Relaxed structures: R-3m MoB2(10-14) on R-3m RbHoS2(10-14)

3 cells of MoB2(10-14) on 2 of RbHoS2(10-14), with [20-2-1] along [1-210]; the film is strained by +3.3% and −1.3% in the plane and −0.3% along its normal. The learned potential PET-MAD placed the film on the substrate, for up to three pairs of terminations. DFT then relaxed up to 6 Å on each side of the interface, with the rest of the substrate held and the rest of the film rigid, and the same atoms of each slab alone.

The interface (60 B, 14 Ho, 30 Mo, 14 Rb and 28 S atoms), relaxed in r2SCAN+rVV10:
146
Lattice="8.0449 0 0 0 8.9111 0 0 0 44.8" pbc="T T F"
Rb 0.006 6.814 7.037
Rb 4.028 6.814 7.037
S 2.013 0.568 7.083
S 6.036 0.568 7.083
Ho 0 2.296 7.522
Ho 4.022 2.296 7.522
S 2.012 4.207 7.51
S 6.035 4.207 7.51
S 0.001 2.391 10.165
S 4.023 2.391 10.165
Ho 2.011 4.304 10.271
Ho 6.033 4.304 10.271
Rb 2.013 8.681 10.264
Rb 6.036 8.681 10.264
S 0 6.141 10.484
S 4.022 6.141 10.484
S 2.011 4.248 13.056
S 6.034 4.248 13.056
Rb 0 1.648 13.283
Rb 4.022 1.648 13.283
Ho 0 6.104 13.283
Ho 4.022 6.104 13.283
S 2.011 7.959 13.511
S 6.034 7.959 13.511
S 0 6.064 16.029
S 4.022 6.064 16.029
Rb 2.011 3.464 16.256
Rb 6.034 3.464 16.256
Ho 2.011 7.919 16.256
Ho 6.034 7.919 16.256
S 0 0.863 16.484
S 4.022 0.863 16.484
S 2.011 7.88 19.002
S 6.034 7.88 19.002
Ho 0 0.824 19.229
Ho 4.022 0.824 19.229
Rb 0 5.28 19.229
Rb 4.022 5.28 19.229
S 2.011 2.679 19.457
S 6.034 2.679 19.457
S 0.003 0.763 21.935
S 4.024 0.763 21.946
Ho 2.011 2.602 22.222
Ho 6.037 2.633 22.192
Rb 2.023 7.069 22.232
Rb 6.021 7.054 22.243
S 0.015 4.483 22.503
S 4.012 4.464 22.485
S 6.056 2.475 24.857
S 2.002 2.409 24.985
Rb 7.899 8.742 24.974
Rb 4.162 8.805 25.034
Ho 4.082 4.26 25.248
Ho 7.983 4.309 25.262
S 2.077 6.163 25.43
S 5.968 6.161 25.758
B 0.258 0.63 27.727
Mo 2.006 2.125 27.656
B 0.239 3.607 27.73
B 3.82 3.604 27.78
Mo 1.998 5.146 27.802
B 0.249 6.566 27.812
Mo 1.998 7.999 27.828
B 3.728 0.639 27.877
B 3.73 6.563 27.99
B 7.764 2.109 28.259
B 7.759 8.067 28.275
B 7.79 5.072 28.352
Mo 6.012 6.543 28.536
B 4.175 8.076 28.528
Mo 5.982 0.629 28.627
B 4.13 2.128 28.56
Mo 5.948 3.601 28.61
B 4.139 5.052 28.598
B 2.712 2.107 29.882
Mo 0.852 3.582 29.943
B 2.718 5.082 29.933
B 2.712 8.043 29.921
Mo 0.861 0.631 29.957
B 7.041 2.11 29.978
B 7.017 5.082 29.993
Mo 0.862 6.566 30.011
B 7.016 8.041 29.971
B 6.647 0.624 30.779
B 6.649 3.591 30.789
B 6.66 6.566 30.805
B 2.894 0.63 30.948
Mo 4.744 2.111 30.875
B 2.892 3.584 30.948
Mo 4.762 5.083 30.887
Mo 4.768 8.04 30.889
B 2.893 6.564 30.97
B 1.52 0.62 32.204
B 1.521 3.591 32.209
B 1.519 6.56 32.223
B 5.804 0.623 32.333
Mo 7.696 2.11 32.276
B 5.802 3.593 32.337
Mo 7.693 5.072 32.279
B 5.807 6.565 32.341
Mo 7.696 8.057 32.276
B 5.431 2.11 33.141
B 5.431 5.081 33.141
B 5.431 8.051 33.141
Mo 3.53 0.621 33.189
Mo 3.53 3.591 33.189
Mo 3.53 6.561 33.189
B 1.671 2.103 33.264
B 1.671 5.074 33.264
B 1.671 8.044 33.264
B 0.265 2.111 34.52
B 0.265 5.081 34.52
B 0.265 8.052 34.52
Mo 6.453 0.628 34.596
Mo 6.453 3.598 34.596
Mo 6.453 6.568 34.596
B 4.555 2.109 34.678
B 4.555 5.079 34.678
B 4.555 8.05 34.678
B 4.18 0.624 35.485
Mo 2.316 2.11 35.495
B 4.18 3.595 35.485
Mo 2.316 5.08 35.495
B 4.18 6.565 35.485
Mo 2.316 8.05 35.495
B 0.471 0.626 35.553
B 0.471 3.596 35.553
B 0.471 6.567 35.553
Mo 5.244 2.112 36.855
Mo 5.244 5.082 36.855
Mo 5.244 8.053 36.855
B 7.048 0.624 36.974
B 7.048 3.595 36.974
B 7.048 6.565 36.974
B 3.481 0.627 37.211
B 3.481 3.597 37.211
B 3.481 6.567 37.211
B 7.518 2.109 37.604
B 7.518 5.08 37.604
B 7.518 8.05 37.604
Mo 1.202 0.626 37.666
Mo 1.202 3.596 37.666
Mo 1.202 6.566 37.666
B 2.938 2.111 37.768
B 2.938 5.082 37.768
B 2.938 8.052 37.768

The strained slab of R-3m MoB2(10-14) alone (60 B and 30 Mo atoms), relaxed in r2SCAN+rVV10:
90
Lattice="8.0449 0 0 0 8.9111 0 0 0 24" pbc="T T F"
B 0.267 0.6 6.941
B 0.267 3.57 6.941
B 0.267 6.54 6.941
B 3.745 0.599 7.106
Mo 2.022 2.085 7.072
B 3.745 3.57 7.106
Mo 2.022 5.055 7.072
B 3.745 6.54 7.107
Mo 2.022 8.025 7.072
B 7.768 2.085 7.479
B 7.768 5.055 7.48
B 7.768 8.025 7.48
B 4.189 2.085 7.767
B 4.188 5.055 7.768
B 4.188 8.025 7.768
Mo 6.025 0.6 7.89
Mo 6.025 3.57 7.89
Mo 6.025 6.54 7.89
Mo 0.869 0.599 9.248
B 2.717 2.084 9.172
B 7.073 2.085 9.247
Mo 0.869 3.57 9.248
B 2.717 5.055 9.172
B 7.073 5.055 9.247
Mo 0.869 6.54 9.248
B 2.717 8.025 9.172
B 7.073 8.025 9.247
B 6.654 0.6 10.049
B 6.654 3.57 10.049
B 6.654 6.54 10.049
B 2.897 0.599 10.218
Mo 4.761 2.085 10.168
B 2.897 3.569 10.218
Mo 4.761 5.055 10.168
B 2.897 6.539 10.218
Mo 4.761 8.026 10.168
B 1.519 0.597 11.467
Mo 7.698 2.085 11.542
B 1.519 3.567 11.466
Mo 7.698 5.055 11.542
B 1.519 6.538 11.467
Mo 7.698 8.025 11.542
B 5.824 0.601 11.605
B 5.824 3.571 11.605
B 5.824 6.542 11.605
B 5.435 2.087 12.403
B 5.435 5.058 12.403
B 5.435 8.028 12.403
Mo 3.534 0.597 12.451
B 1.675 2.08 12.526
Mo 3.534 3.568 12.451
B 1.675 5.05 12.526
Mo 3.534 6.538 12.451
B 1.675 8.021 12.526
B 0.269 2.087 13.781
B 0.269 5.058 13.781
B 0.269 8.028 13.781
Mo 6.457 0.604 13.857
B 4.559 2.086 13.94
Mo 6.457 3.575 13.857
B 4.559 5.056 13.94
Mo 6.457 6.545 13.857
B 4.559 8.026 13.94
B 4.184 0.601 14.747
B 4.184 3.571 14.747
B 4.184 6.542 14.747
B 0.475 0.603 14.814
Mo 2.32 2.086 14.756
B 0.475 3.573 14.814
Mo 2.32 5.057 14.756
B 0.475 6.543 14.814
Mo 2.32 8.027 14.756
Mo 5.248 2.089 16.116
Mo 5.248 5.059 16.116
Mo 5.248 8.029 16.116
B 7.052 0.601 16.236
B 7.052 3.571 16.236
B 7.052 6.542 16.236
B 3.485 0.603 16.472
B 3.485 3.574 16.472
B 3.485 6.544 16.472
Mo 1.206 0.602 16.928
B 7.522 2.086 16.865
Mo 1.206 3.573 16.928
B 7.522 5.056 16.865
Mo 1.206 6.543 16.928
B 7.522 8.027 16.865
B 2.941 2.088 17.03
B 2.941 5.058 17.03
B 2.941 8.029 17.03
